Relaxed crystal structures

AlHfTaO6 (Fdd2), relaxed in PBE:
{"group": "Fdd2", "cell": {"a": 5.475, "b": 10.055, "c": 16.454}, "sites": [["Al", "8a", 0, 0, 0], ["Ta", "8a", 0, 0, 0.3334], ["Hf", "8a", 0, 0, 0.6661], ["O", "16b", -0.0047, 0.1937, 0.001], ["O", "16b", 0.0035, 0.2041, 0.3298], ["O", "16b", -0.0006, 0.2124, 0.6658]]}

Al2HfO5 (Cmcm), relaxed in PBE:
{"group": "Cmcm", "cell": {"a": 3.662, "b": 9.616, "c": 10.334}, "sites": [["Hf", "4c", 0, 0.1866, 0.25], ["Al", "8f", 0, 0.1368, 0.5468], ["O", "4c", 0, 0.7754, 0.25], ["O", "8f", 0, 0.0398, 0.1128], ["O", "8f", 0, 0.3094, 0.0623]]}

AlHfTaO6 (C2/m), relaxed in PBE:
{"group": "C2/m", "cell": {"a": 14.774, "b": 3.85, "c": 10.616, "beta": 130.58}, "sites": [["Ta", "4i", 0.6312, 0, 0.8324], ["Hf", "4i", 0.398, 0, 0.8087], ["Al", "4i", 0.6967, 0, 0.5506], ["O", "4i", 0.2288, 0, 0.5586], ["O", "4i", 0.4585, 0, 0.6676], ["O", "4i", 0.6472, 0, 0.6759], ["O", "4i", 0.8528, 0, 0.761], ["O", "4i", 0.1807, 0, 0.9063], ["O", "4i", 0.4187, 0, 0.019]]}
